Relaxed point defects in Lu2WO6 (P2/c)

Each is one defect in a periodic cell, named by the atoms that it adds and removes. Nearby atoms may have rearranged, and its site needn't be the most stable one. Unless it was free, the lattice is the bulk crystal's, which may come from another functional.

O in place of one Lu atom (Lu15O49W8, charge +1), loosely relaxed in r2SCAN:
72
Lattice="7.5362 -5.2583 -0.0022 7.5362 5.2583 -0.0022 -2.8454 0 10.8272" pbc="T T T"
O 6.266 1.867 0.454
O 6.348 -3.494 0.554
O 9.962 0.19 0.722
O 2.385 0.155 0.839
Lu 5.097 -1.69 0.884
Lu 5.039 3.671 0.915
W 8.927 -1.327 1.101
O 10.542 2.84 1.125
O 7.114 -0.734 1.227
W 8.866 3.962 1.206
O 7.099 4.493 1.226
O 10.576 -2.299 1.266
O 8.444 -2.705 2.448
O 4.711 -0.17 2.462
O 12.273 -0.155 2.479
O 8.451 2.566 2.505
Lu 6.835 -4.289 2.643
Lu 6.839 0.946 2.717
Lu 3.036 1.282 2.678
Lu 10.56 1.257 2.711
O 5.171 -2.709 2.938
O 1.36 -0.15 2.981
O 8.902 -0.128 2.956
O 5.217 2.568 2.957
W 4.748 -1.282 4.171
O 6.502 -0.724 4.221
W 4.791 3.979 4.212
O 3.079 -2.428 4.288
O 3.118 2.843 4.274
O 6.536 4.556 4.25
Lu 8.61 -1.584 4.481
Lu 8.584 3.639 4.586
O 3.588 0.134 4.655
O 11.218 0.158 4.671
O 7.211 -3.365 4.769
O 7.253 1.865 4.886
O 4.932 -1.833 5.95
O 4.934 3.43 6.003
O 8.544 -0.118 6.145
Lu 3.662 1.627 6.208
Lu 3.647 -3.621 6.261
O 0.858 -0.17 6.368
W 7.428 -3.845 6.477
O 9.181 -2.859 6.452
O 9.155 2.447 6.535
W 7.451 1.332 6.647
O 5.699 0.777 6.654
O 5.769 -4.549 6.806
O 7.088 -2.378 7.595
O 3.342 0.149 7.827
O 10.801 0.133 7.809
O 7.07 2.819 7.901
Lu 9.081 -1.247 8.029
Lu 5.435 -1.039 8.076
Lu 1.738 -1.33 8.155
Lu 5.269 4.22 8.152
O 3.764 -2.593 8.351
O 7.513 0.239 8.363
O 3.56 2.7 8.475
O 0.173 0.505 8.719
O 5.038 -4.649 9.624
W 3.374 -4.051 9.607
O 5.178 0.688 9.599
W 3.474 1.17 9.588
O 1.311 2.163 9.623
O 1.681 -2.845 9.725
O 0.176 1.402 9.71
O 9.768 -0.268 10.018
Lu 7.214 1.692 9.984
O 2.356 -0.241 10.067
O 5.82 -1.816 10.239
O 5.805 3.385 10.27

O in place of one Lu atom (Lu15O49W8, charge -1), loosely relaxed in r2SCAN:
72
Lattice="7.5362 -5.2583 -0.0022 7.5362 5.2583 -0.0022 -2.8454 0 10.8272" pbc="T T T"
O 6.359 -3.49 0.549
O 6.339 1.835 0.488
O 9.927 0.2 0.727
O 2.399 0.093 0.834
Lu 5.1 -1.691 0.875
Lu 5.055 3.612 0.887
W 8.912 -1.337 1.11
O 10.556 2.816 1.123
W 8.881 3.969 1.206
O 7.101 4.499 1.227
O 10.58 -2.293 1.263
O 7.111 -0.761 1.272
O 8.443 -2.742 2.454
O 4.693 -0.195 2.456
O 12.253 -0.186 2.455
O 8.469 2.535 2.517
Lu 6.847 -4.311 2.669
Lu 6.862 0.935 2.71
Lu 10.549 1.245 2.706
Lu 3 1.261 2.654
O 5.173 -2.723 2.945
O 5.218 2.539 2.946
O 1.331 -0.167 3.022
O 8.911 -0.159 2.98
W 4.741 -1.285 4.167
O 6.497 -0.735 4.22
W 4.768 3.963 4.188
O 6.511 4.523 4.234
O 3.076 -2.429 4.287
O 3.108 2.842 4.261
Lu 8.579 -1.641 4.49
O 3.618 0.156 4.649
Lu 8.561 3.617 4.571
O 11.231 0.171 4.665
O 7.206 -3.406 4.806
O 7.239 1.847 4.888
O 4.916 -1.823 5.952
O 4.933 3.428 5.983
O 8.529 -0.141 6.125
Lu 3.658 1.637 6.225
Lu 3.648 -3.618 6.265
O 0.862 -0.201 6.288
O 9.182 -2.858 6.445
O 9.152 2.427 6.545
W 7.421 -3.874 6.558
W 7.461 1.311 6.648
O 5.705 0.766 6.663
O 5.731 -4.545 6.775
O 7.069 -2.349 7.582
O 3.339 0.148 7.818
O 10.785 0.142 7.808
O 7.062 2.81 7.892
Lu 9.093 -1.271 8.045
Lu 5.416 -1.028 8.097
Lu 1.702 -1.292 8.15
Lu 5.297 4.22 8.152
O 3.773 -2.593 8.355
O 7.538 0.244 8.363
O 3.663 2.708 8.412
O 0.306 0.527 8.498
O 1.54 2.227 9.514
O 5.037 -4.663 9.615
W 3.375 -4.05 9.607
O 5.167 0.712 9.569
W 3.434 1.198 9.596
O 1.675 -2.848 9.713
O 0.328 1.386 9.66
O 9.774 -0.258 10.033
Lu 7.19 1.691 9.985
O 2.395 -0.256 10.065
O 5.798 -1.784 10.244
O 5.796 3.369 10.271

O in place of one Lu atom (Lu15O49W8, charge -3), loosely relaxed in r2SCAN:
72
Lattice="7.5362 -5.2583 -0.0022 7.5362 5.2583 -0.0022 -2.8454 0 10.8272" pbc="T T T"
O 6.328 -3.49 0.579
O 6.475 1.735 0.582
Lu 5.102 -1.688 0.835
O 2.44 0.112 0.797
O 9.885 0.207 0.795
Lu 5.106 3.509 0.823
O 10.582 2.815 1.128
W 8.922 3.974 1.19
O 7.126 4.465 1.223
O 10.553 -2.276 1.298
W 8.938 -1.295 1.416
O 7.118 -0.831 1.393
O 4.704 -0.229 2.446
O 12.245 -0.226 2.425
O 8.503 2.494 2.484
O 8.475 -2.793 2.602
Lu 6.837 -4.347 2.711
Lu 6.848 0.955 2.731
Lu 3.024 1.237 2.668
Lu 10.599 1.26 2.71
O 5.163 -2.759 2.946
O 5.176 2.479 2.919
O 1.377 -0.209 2.987
O 8.956 -0.22 3.095
O 6.526 4.438 4.148
W 4.747 -1.306 4.174
O 6.513 -0.796 4.229
W 4.751 3.945 4.16
O 3.075 -2.43 4.275
O 3.099 2.845 4.289
O 3.696 0.184 4.629
O 11.27 0.183 4.644
Lu 8.567 3.594 4.558
Lu 8.513 -1.779 4.676
O 7.248 -3.578 4.823
O 7.267 1.808 4.851
O 4.996 3.44 5.933
O 4.857 -1.825 5.955
O 1.081 -0.177 6.107
O 8.623 -0.132 6.12
Lu 3.622 -3.647 6.288
Lu 3.714 1.646 6.273
O 1.704 2.334 6.535
O 9.144 2.44 6.535
O 5.752 0.705 6.617
W 7.502 1.28 6.641
O 5.65 -4.511 6.668
W 7.44 -4.003 6.681
O 7.112 -2.262 7.266
O 3.318 0.165 7.85
O 10.757 0.131 7.856
O 7.057 2.752 7.858
Lu 1.613 -1.217 8.11
Lu 5.414 -1.038 8.082
Lu 5.42 4.3 8.141
Lu 9.098 -1.338 8.158
O -0.019 0.254 8.283
O 7.608 0.267 8.329
O 3.882 2.674 8.292
O 3.772 -2.609 8.352
O 6.602 -2.104 9.533
W 3.344 -4.034 9.618
O 5.173 0.726 9.554
W 3.382 1.261 9.603
O 4.992 -4.672 9.667
O 1.65 -2.807 9.695
O 1.876 2.408 9.721
Lu 7.173 1.634 9.975
O 2.369 -0.24 10.063
O 9.706 -0.181 10.103
O 5.858 3.384 10.262
O 5.551 -1.825 10.502

O in place of one Lu atom (Lu15O49W8, charge -5), loosely relaxed in r2SCAN:
72
Lattice="7.5362 -5.2583 -0.0022 7.5362 5.2583 -0.0022 -2.8454 0 10.8272" pbc="T T T"
O 6.425 -3.308 0.376
O 6.343 1.798 0.47
O 2.316 0.162 0.58
O 9.925 0.187 0.742
Lu 5.041 -1.701 0.832
Lu 5.064 3.597 0.866
O 10.551 2.764 0.975
O 10.559 -2.413 1.052
W 8.828 3.922 1.123
O 7.095 -0.718 1.215
O 7.124 4.436 1.181
W 8.848 -1.281 1.262
O 4.763 -0.173 2.331
O 8.439 2.402 2.326
O 8.532 -2.734 2.389
O 12.005 -0.288 2.399
O 1.95 -0.618 2.722
Lu 6.797 0.957 2.697
Lu 10.528 1.328 2.714
O 4.988 -2.679 2.833
Lu 3.021 1.263 2.753
O 5.235 2.558 2.891
O 8.939 -0.246 2.99
W 4.846 -1.323 4.122
O 6.62 -0.883 4.08
W 4.824 4.101 4.104
O 6.564 4.512 4.13
O 10.698 -2.219 4.213
O 3.057 -2.319 4.4
Lu 8.543 -2.012 4.477
Lu 1.115 -1.223 4.517
O 4.181 0.333 4.55
O 1.827 0.979 4.564
O 11.36 0.352 4.652
O 7.274 1.842 4.799
O 6.928 -3.323 5.126
O 4.909 3.475 5.931
O 4.962 -1.765 5.966
O 8.425 -0.257 6.084
Lu 3.501 1.681 6.079
Lu 3.635 -3.517 6.262
O 0.628 -0.308 6.361
W 7.45 1.281 6.517
O 5.667 0.814 6.634
O 9.099 2.379 6.571
W 7.318 -3.95 6.744
O 9.021 -2.867 6.663
O 5.56 -4.506 6.839
O 3.176 0.209 7.763
O 10.685 0.214 7.787
O 7.014 2.706 7.841
O 6.931 -2.497 7.984
Lu 1.52 -1.271 8.147
Lu 9.103 -1.235 8.103
Lu 5.355 -0.922 8.075
Lu 5.367 4.198 8.069
O 3.727 -2.492 8.333
O 3.675 2.732 8.301
O 7.457 0.16 8.35
O -0.074 0.208 8.541
O 5.036 -4.568 9.521
O 5.034 0.754 9.522
W 3.269 1.288 9.531
W 3.312 -3.971 9.562
O 9.134 2.371 9.615
O 1.618 2.403 9.668
Lu 7.107 1.624 9.93
Lu 7.049 -3.532 10.013
O 2.261 -0.214 10.031
O 9.772 -0.181 10.079
O 5.817 3.359 10.133
O 5.77 -1.763 10.274

O in place of one Lu atom (Lu15O49W8, charge -2, atomic moments summing to 0.9 μB), loosely relaxed in r2SCAN:
72
Lattice="7.5362 -5.2583 -0.0022 7.5362 5.2583 -0.0022 -2.8454 0 10.8272" pbc="T T T"
O 6.37 -3.449 0.548
O 6.455 1.764 0.574
O 9.889 0.214 0.742
Lu 5.102 3.543 0.835
Lu 5.08 -1.673 0.861
O 2.433 0.078 0.882
W 8.918 -1.343 1.115
O 10.553 2.801 1.127
W 8.894 3.965 1.221
O 7.113 4.502 1.221
O 10.589 -2.277 1.283
O 7.111 -0.811 1.297
O 12.25 -0.197 2.427
O 8.459 -2.756 2.469
O 4.699 -0.195 2.464
O 8.478 2.54 2.53
Lu 6.842 -4.303 2.652
Lu 6.878 0.921 2.697
Lu 10.558 1.237 2.707
Lu 3.009 1.27 2.674
O 5.164 -2.726 2.944
O 5.215 2.521 2.94
O 1.329 -0.161 3.033
O 8.913 -0.163 2.996
W 4.777 3.968 4.148
W 4.742 -1.286 4.173
O 6.501 -0.75 4.226
O 6.523 4.53 4.191
O 3.075 -2.428 4.286
O 3.109 2.849 4.28
Lu 8.584 -1.647 4.502
Lu 8.56 3.616 4.574
O 3.627 0.159 4.654
O 11.239 0.176 4.654
O 7.198 -3.401 4.793
O 7.256 1.836 4.882
O 4.989 3.442 5.931
O 4.906 -1.816 5.96
O 8.551 -0.152 6.131
Lu 3.685 1.664 6.245
Lu 3.645 -3.62 6.264
O 0.868 -0.19 6.264
W 7.407 -3.871 6.544
O 9.175 -2.88 6.47
O 9.155 2.428 6.539
O 5.721 0.742 6.635
W 7.474 1.29 6.644
O 5.701 -4.526 6.727
O 7.065 -2.357 7.581
O 3.31 0.17 7.831
O 10.757 0.161 7.819
O 7.065 2.782 7.877
Lu 1.705 -1.29 8.143
Lu 9.126 -1.306 8.114
Lu 5.399 -0.977 8.128
Lu 5.329 4.226 8.125
O 3.808 2.692 8.258
O 3.768 -2.576 8.356
O 7.539 0.221 8.363
O 0.147 0.394 8.441
O 5.136 0.787 9.54
O 4.995 -4.693 9.624
W 3.355 -4.029 9.612
O -0.073 1.138 9.588
W 3.345 1.283 9.614
O 1.652 -2.819 9.711
O 1.856 2.454 9.711
Lu 7.159 1.674 9.976
O 2.374 -0.234 10.064
O 9.729 -0.17 10.078
O 5.813 -1.773 10.242
O 5.829 3.404 10.271

O in place of one Lu atom (Lu15O49W8, charge -4, atomic moments summing to 0.9 μB), loosely relaxed in r2SCAN:
72
Lattice="7.5362 -5.2583 -0.0022 7.5362 5.2583 -0.0022 -2.8454 0 10.8272" pbc="T T T"
O 6.428 -3.314 0.361
O 6.355 1.788 0.498
O 2.366 0.157 0.625
O 9.904 0.177 0.736
Lu 5.033 -1.707 0.798
Lu 5.045 3.598 0.845
O 10.519 2.795 1.025
O 10.543 -2.444 1.052
O 7.089 4.412 1.102
O 7.088 -0.743 1.226
W 8.806 3.96 1.157
W 8.842 -1.297 1.261
O 4.691 -0.212 2.304
O 11.964 -0.325 2.399
O 8.427 2.468 2.403
O 8.566 -2.682 2.492
Lu 6.784 0.971 2.679
Lu 3.01 1.255 2.722
Lu 10.551 1.309 2.693
O 5.054 -2.683 2.828
O 1.601 -0.392 2.786
O 5.188 2.531 2.876
O 8.911 -0.172 2.981
W 4.837 -1.312 4.075
O 6.6 -0.816 4.08
W 4.787 4.049 4.102
O 6.502 4.483 4.098
O 3.064 -2.32 4.299
O 3.101 2.906 4.26
Lu 8.567 -1.743 4.526
Lu 1.026 -1.487 4.508
O 4.214 0.404 4.495
O 11.278 0.291 4.646
O 7.228 1.826 4.828
O 7.114 -3.312 5.003
O 2.205 0.391 5.029
O 4.949 -1.77 5.915
O 4.909 3.497 5.938
O 8.483 -0.191 6.113
Lu 3.612 -3.52 6.222
Lu 3.607 1.666 6.177
O 0.49 -0.333 6.269
O 9.092 2.432 6.51
O 9.07 -2.863 6.597
W 7.432 1.3 6.574
W 7.328 -3.923 6.668
O 5.671 0.782 6.658
O 5.566 -4.424 6.76
O 3.211 0.206 7.814
O 10.723 0.208 7.776
O 7.015 2.723 7.84
O 6.969 -2.477 7.947
Lu 1.527 -1.241 8.104
Lu 9.125 -1.244 8.098
Lu 5.353 -0.949 8.091
Lu 5.371 4.262 8.061
O 3.714 -2.492 8.303
O 7.484 0.192 8.347
O 3.707 2.739 8.327
O -0.052 0.233 8.481
O 5.049 -4.538 9.504
W 3.309 -3.959 9.546
O 5.057 0.749 9.541
O 1.594 -2.85 9.609
W 3.288 1.286 9.553
O 1.636 2.411 9.674
Lu 7.103 1.652 9.949
Lu 7.068 -3.562 9.995
O 2.247 -0.196 10.035
O 9.753 -0.157 10.059
O 5.847 3.415 10.139
O 5.773 -1.795 10.284

O in place of one W atom (Lu16O49W7, charge +2), loosely relaxed in r2SCAN:
72
Lattice="7.5362 -5.2583 -0.0022 7.5362 5.2583 -0.0022 -2.8454 0 10.8272" pbc="T T T"
O 6.389 -3.439 0.534
O 6.4 1.758 0.593
O 2.467 0.135 0.742
O 9.967 0.196 0.695
Lu 5.067 3.539 0.848
Lu 5.074 -1.676 0.87
O 10.545 2.821 1.11
O 10.452 -2.425 1.161
W 8.94 -1.212 1.192
W 8.898 3.941 1.221
O 7.101 4.405 1.157
O 7.138 -0.84 1.312
O 8.542 -2.928 2.449
O 12.175 -0.231 2.419
Lu 6.667 -4.447 2.519
O 4.746 -0.223 2.494
O 8.479 2.502 2.485
Lu 6.797 0.951 2.737
Lu 3.065 1.168 2.748
Lu 10.595 1.295 2.724
O 1.376 -0.25 2.902
O 8.965 -0.214 2.922
O 5.134 2.51 2.945
O 5.149 -2.764 2.971
O 7.831 -3.082 3.712
W 4.787 -1.329 4.228
W 4.757 3.951 4.211
O 6.499 4.534 4.156
O 3.064 -2.43 4.301
O 6.535 -0.744 4.286
O 3.079 2.813 4.279
Lu 8.526 3.626 4.552
Lu 8.709 -1.397 4.73
O 3.629 0.09 4.71
O 11.189 0.134 4.69
O 7.235 1.852 4.855
O 5.008 -1.952 5.965
O 4.937 3.408 5.959
Lu 3.504 -3.58 6.265
O 0.842 -0.095 6.277
O 8.694 0.083 6.253
Lu 3.57 1.645 6.288
O 9.195 -2.603 6.458
O 9.106 2.583 6.501
O 6.117 -4.791 6.551
O 5.672 0.75 6.612
W 7.397 1.368 6.66
O -0.18 0.739 6.95
O 3.289 0.172 7.865
O 10.913 0.168 7.855
O 7.031 2.774 7.887
Lu 5.39 -0.959 8.085
O 7.133 -2.307 8.16
Lu 1.691 -1.276 8.161
Lu 9.131 -1.272 8.159
Lu 5.312 4.232 8.191
O 3.735 -2.551 8.317
O 7.489 0.272 8.349
O 3.721 2.688 8.381
O -0.066 0.113 8.474
O 5.114 -4.494 9.616
W 3.342 -3.987 9.588
O 5.108 0.743 9.608
W 3.349 1.256 9.641
O 1.68 -2.854 9.704
O 1.685 2.39 9.788
Lu 7.144 1.702 9.944
Lu 7.126 -3.556 9.985
O 2.272 -0.204 10.095
O 9.805 -0.178 10.07
O 5.845 3.443 10.249
O 5.783 -1.776 10.264

O in place of one W atom (Lu16O49W7, charge -2, atomic moments summing to 1.7 μB), loosely relaxed in r2SCAN:
72
Lattice="7.5362 -5.2583 -0.0022 7.5362 5.2583 -0.0022 -2.8454 0 10.8272" pbc="T T T"
O 6.371 -3.477 0.545
O 6.442 1.811 0.603
Lu 5.107 -1.682 0.835
O 2.414 0.158 0.754
O 9.961 0.151 0.764
Lu 5.081 3.57 0.845
O 10.547 -2.428 1.132
O 10.567 2.836 1.118
W 8.895 3.967 1.217
O 7.117 4.487 1.223
W 8.886 -1.319 1.269
O 7.118 -0.767 1.29
O 4.734 -0.206 2.411
O 12.258 -0.186 2.427
O 8.439 -2.756 2.545
O 8.497 2.532 2.493
Lu 6.792 -4.359 2.664
Lu 6.836 0.96 2.724
Lu 3.066 1.241 2.67
Lu 10.588 1.247 2.706
O 5.178 -2.732 2.917
O 5.208 2.54 2.918
O 1.384 -0.185 2.97
O 8.942 -0.196 3.003
W 4.783 -1.295 4.18
O 6.543 -0.777 4.201
O 3.103 2.885 4.156
W 4.731 3.95 4.211
O 6.526 4.509 4.205
O 3.084 -2.393 4.274
Lu 8.567 -1.698 4.646
O 3.792 0.22 4.59
Lu 8.542 3.619 4.567
O 11.231 0.19 4.662
O 7.22 1.844 4.85
O 7.012 -3.437 4.911
O 4.934 -1.814 5.96
O 4.925 3.405 5.953
O 1.608 -0.112 6.074
O 8.55 -0.084 6.138
O 6.96 -3.986 6.172
Lu 3.568 -3.542 6.266
Lu 3.511 1.552 6.31
O 5.731 -4.486 6.444
O 9.317 -2.594 6.416
O 9.086 2.489 6.527
O 5.683 0.712 6.635
W 7.409 1.298 6.636
O 10.885 0.182 7.823
O 7.005 2.704 7.89
O 3.369 0.157 7.977
O 7.093 -2.326 8.125
Lu 9.106 -1.336 8.083
Lu 1.579 -1.156 8.126
Lu 5.456 4.313 8.134
Lu 5.464 -0.987 8.176
O 3.78 -2.568 8.325
O 7.558 0.268 8.37
O 3.805 2.681 8.396
O -0.133 -0.048 8.558
O 5.092 -4.52 9.629
W 3.339 -3.992 9.572
W 3.405 1.278 9.642
O 1.696 -2.823 9.682
O 5.174 0.731 9.673
Lu 7.179 -3.622 9.821
O 1.735 2.395 9.751
O 9.793 -0.182 10.047
Lu 7.175 1.669 9.981
O 2.276 -0.155 10.124
O 5.812 3.405 10.299
O 5.746 -1.862 10.371

O in place of one W atom (Lu16O49W7, charge -4), loosely relaxed in r2SCAN:
72
Lattice="7.5362 -5.2583 -0.0022 7.5362 5.2583 -0.0022 -2.8454 0 10.8272" pbc="T T T"
O 6.329 -3.468 0.583
O 6.465 1.812 0.589
O 2.406 0.162 0.734
Lu 5.106 -1.686 0.85
O 9.92 0.177 0.759
Lu 5.09 3.553 0.854
O 10.55 -2.404 1.108
O 10.577 2.839 1.159
W 8.902 3.958 1.228
O 7.125 4.483 1.249
W 8.864 -1.317 1.251
O 7.095 -0.752 1.316
O 4.716 -0.229 2.422
O 12.225 -0.197 2.413
O 8.457 -2.766 2.461
O 8.49 2.51 2.507
Lu 6.812 -4.345 2.681
Lu 6.836 0.956 2.736
Lu 3.06 1.24 2.651
Lu 10.57 1.236 2.722
O 5.188 2.501 2.894
O 5.203 -2.768 2.98
O 1.438 -0.225 2.958
O 8.927 -0.202 3
O 3.085 2.861 4.115
O 6.501 4.455 4.116
W 4.776 -1.301 4.205
O 6.546 -0.805 4.196
W 4.72 3.943 4.187
O 3.089 -2.387 4.272
O 11.155 0.135 4.634
O 3.806 0.234 4.597
Lu 8.538 3.624 4.577
O 7.634 -3.688 4.707
Lu 8.598 -1.696 4.67
O 7.199 1.852 4.834
O 0.164 0.738 5.887
O 4.943 3.325 5.886
O 4.944 -1.79 5.975
O 1.547 0.047 5.956
O 8.483 -0.069 6.14
Lu 3.687 -3.634 6.311
Lu 3.527 1.599 6.287
O 9.438 -2.436 6.457
O 9.05 2.537 6.507
O 5.668 0.73 6.648
W 7.402 1.334 6.636
O 5.398 -4.585 6.714
O 3.3 0.218 7.929
O 10.559 0.308 7.934
O 6.993 2.728 7.897
Lu 5.491 4.403 8.035
Lu 1.599 -1.171 8.136
Lu 5.447 -1.009 8.143
O 7.084 -2.278 8.175
Lu 9.035 -1.324 8.158
O 3.739 -2.506 8.386
O 7.548 0.32 8.372
O 3.815 2.727 8.438
O -0.086 -0.083 8.657
O 5.015 -4.537 9.63
W 3.276 -3.984 9.582
O 5.165 0.705 9.633
W 3.415 1.294 9.625
O 1.644 -2.786 9.72
Lu 7.131 -3.617 9.797
O 1.714 2.355 9.769
Lu 7.157 1.682 9.98
O 2.357 -0.19 10.127
O 9.721 -0.164 10.167
O 5.806 3.376 10.339
O 5.682 -1.873 10.383

O in place of one W atom (Lu16O49W7, charge -6), loosely relaxed in r2SCAN:
72
Lattice="7.5362 -5.2583 -0.0022 7.5362 5.2583 -0.0022 -2.8454 0 10.8272" pbc="T T T"
O 6.315 -3.422 0.543
O 6.451 1.854 0.609
O 9.946 0.208 0.748
Lu 5.075 -1.655 0.807
O 2.351 0.202 0.756
Lu 5.087 3.601 0.858
O 10.581 -2.37 1.052
O 10.548 2.866 1.128
W 8.861 -1.282 1.248
O 7.085 -0.728 1.305
W 8.867 3.993 1.264
O 7.112 4.514 1.286
O 8.52 -2.803 2.312
O 4.696 -0.184 2.35
O 12.183 -0.171 2.413
O 8.481 2.506 2.504
Lu 3.063 1.277 2.624
Lu 6.809 0.987 2.723
Lu 10.547 1.271 2.722
Lu 6.755 -4.234 2.756
O 5.102 -2.685 2.848
O 5.162 2.521 2.884
O 1.47 -0.227 3.005
O 8.921 -0.222 2.983
O 10.582 -2.369 4.098
O 6.525 -0.722 4.13
O 6.465 4.443 4.101
W 4.785 -1.277 4.17
W 4.695 3.963 4.195
O 3.102 -2.37 4.281
O 7.186 -3.382 4.521
O 3.923 0.319 4.533
Lu 8.47 -1.842 4.648
O 11.168 0.185 4.646
Lu 8.522 3.645 4.624
O 7.196 1.834 4.848
O 2.047 -0.245 5.93
O 4.908 3.321 5.882
O 4.959 -1.724 5.956
O 8.36 -0.211 6.15
Lu 3.781 -3.595 6.315
O 0.564 -0.272 6.287
Lu 3.538 1.564 6.294
O 9.377 -2.57 6.457
O 9.082 2.368 6.541
W 7.432 1.294 6.635
O 5.661 0.757 6.689
O 5.435 -4.623 6.763
O 10.526 0.345 7.902
O 7.001 2.71 7.904
O 3.342 0.25 8.003
Lu 9.042 -1.342 8.11
Lu 1.571 -1.145 8.051
Lu 5.546 4.387 8.083
O 7.078 -2.284 8.184
Lu 5.47 -0.966 8.172
O 3.763 -2.477 8.363
O 7.555 0.311 8.409
O 3.8 2.775 8.429
O -0.091 -0.142 8.87
O 5.006 -4.508 9.617
W 3.266 -3.957 9.557
W 3.411 1.335 9.634
O 1.645 -2.762 9.682
O 5.177 0.767 9.661
Lu 7.122 -3.588 9.83
O 1.715 2.382 9.757
Lu 7.153 1.734 9.98
O 9.748 -0.158 10.147
O 2.354 -0.134 10.136
O 5.679 -1.811 10.36
O 5.762 3.397 10.366

O in place of one W atom (Lu16O49W7, charge +1, atomic moments summing to 0.9 μB), loosely relaxed in r2SCAN:
72
Lattice="7.5362 -5.2583 -0.0022 7.5362 5.2583 -0.0022 -2.8454 0 10.8272" pbc="T T T"
O 6.386 -3.434 0.535
O 6.408 1.751 0.579
O 2.474 0.128 0.735
O 9.945 0.206 0.709
Lu 5.079 3.528 0.847
Lu 5.072 -1.676 0.877
O 10.476 -2.418 1.147
O 10.549 2.815 1.116
W 8.922 -1.22 1.198
W 8.909 3.937 1.231
O 7.115 4.41 1.159
O 7.13 -0.841 1.319
O 8.574 -2.943 2.411
O 12.176 -0.232 2.402
Lu 6.662 -4.44 2.523
O 4.752 -0.224 2.495
O 8.477 2.489 2.485
Lu 3.078 1.19 2.745
Lu 10.581 1.28 2.73
Lu 6.812 0.937 2.75
O 1.413 -0.271 2.902
O 8.969 -0.24 2.944
O 5.188 2.511 2.915
O 5.143 -2.762 2.97
O 7.843 -3.107 3.703
O 6.509 4.528 4.137
W 4.78 -1.324 4.224
O 3.112 2.843 4.221
W 4.756 3.941 4.195
O 3.057 -2.426 4.304
O 6.527 -0.753 4.3
Lu 8.517 3.616 4.544
O 3.635 0.106 4.709
O 11.238 0.162 4.686
Lu 8.717 -1.46 4.763
O 7.232 1.845 4.863
O 4.994 -1.946 5.974
O 4.945 3.411 5.951
O 8.693 0.085 6.245
Lu 3.504 -3.571 6.261
O 0.798 -0.124 6.281
Lu 3.532 1.686 6.275
O 9.206 -2.599 6.498
O 9.101 2.585 6.506
O 6.096 -4.767 6.554
O 5.666 0.76 6.623
W 7.396 1.357 6.665
O -0.175 0.739 6.943
O 3.262 0.187 7.862
O 10.921 0.177 7.856
O 7.031 2.773 7.893
Lu 9.15 -1.272 8.132
Lu 5.336 -0.926 8.081
O 7.084 -2.307 8.152
Lu 1.673 -1.273 8.167
Lu 5.321 4.237 8.188
O 3.724 -2.54 8.326
O 7.483 0.25 8.356
O 3.739 2.702 8.394
O -0.07 0.123 8.493
O 5.114 -4.487 9.619
W 3.341 -3.985 9.591
O 5.097 0.742 9.6
W 3.336 1.265 9.631
O 1.672 -2.86 9.706
O 1.674 2.39 9.772
Lu 7.119 -3.56 10.025
Lu 7.136 1.692 9.95
O 2.269 -0.207 10.099
O 9.815 -0.178 10.074
O 5.853 3.442 10.25
O 5.802 -1.771 10.265

O in place of one W atom (Lu16O49W7, charge -1, atomic moments summing to 0.8 μB), loosely relaxed in r2SCAN:
72
Lattice="7.5362 -5.2583 -0.0022 7.5362 5.2583 -0.0022 -2.8454 0 10.8272" pbc="T T T"
O 6.386 -3.452 0.548
O 6.431 1.807 0.596
Lu 5.089 -1.673 0.838
O 2.44 0.134 0.766
O 9.972 0.143 0.76
Lu 5.08 3.572 0.85
O 10.548 -2.441 1.146
O 10.564 2.822 1.115
W 8.891 3.951 1.222
O 7.117 4.486 1.212
W 8.897 -1.32 1.258
O 7.132 -0.783 1.253
O 4.742 -0.199 2.431
O 12.257 -0.196 2.441
O 8.445 -2.756 2.543
O 8.492 2.517 2.482
Lu 6.795 -4.351 2.639
Lu 6.836 0.95 2.723
Lu 3.057 1.232 2.694
Lu 10.591 1.246 2.709
O 5.172 -2.735 2.916
O 5.22 2.546 2.931
O 1.377 -0.194 2.957
O 8.944 -0.206 2.984
W 4.784 -1.305 4.185
O 6.544 -0.781 4.207
O 3.111 2.856 4.203
W 4.747 3.953 4.209
O 6.529 4.537 4.224
O 3.081 -2.4 4.277
Lu 8.582 -1.681 4.641
O 3.757 0.182 4.621
Lu 8.539 3.619 4.562
O 11.216 0.175 4.663
O 7.013 -3.42 4.902
O 7.216 1.844 4.854
O 4.953 -1.845 5.964
O 4.937 3.417 5.965
O 6.962 -3.974 6.148
O 1.548 -0.112 6.074
O 8.567 -0.071 6.144
Lu 3.547 -3.548 6.255
Lu 3.512 1.598 6.294
O 5.76 -4.477 6.422
O 9.265 -2.593 6.447
O 9.082 2.489 6.528
O 5.671 0.715 6.631
W 7.405 1.294 6.632
O 10.914 0.187 7.827
O 7.016 2.692 7.897
O 3.351 0.168 7.951
O 7.107 -2.324 8.122
Lu 9.175 -1.292 8.089
Lu 1.568 -1.157 8.121
Lu 5.379 -0.95 8.151
Lu 5.451 4.301 8.154
O 3.778 -2.56 8.321
O 7.532 0.224 8.372
O 3.792 2.692 8.39
O -0.136 -0.023 8.538
O 5.104 -4.508 9.641
W 3.352 -3.977 9.583
W 3.389 1.285 9.641
O 1.697 -2.827 9.685
O 5.153 0.733 9.657
O 1.719 2.414 9.75
Lu 7.197 -3.67 9.892
Lu 7.179 1.658 9.979
O 2.269 -0.15 10.111
O 9.812 -0.17 10.054
O 5.818 -1.853 10.315
O 5.817 3.404 10.292
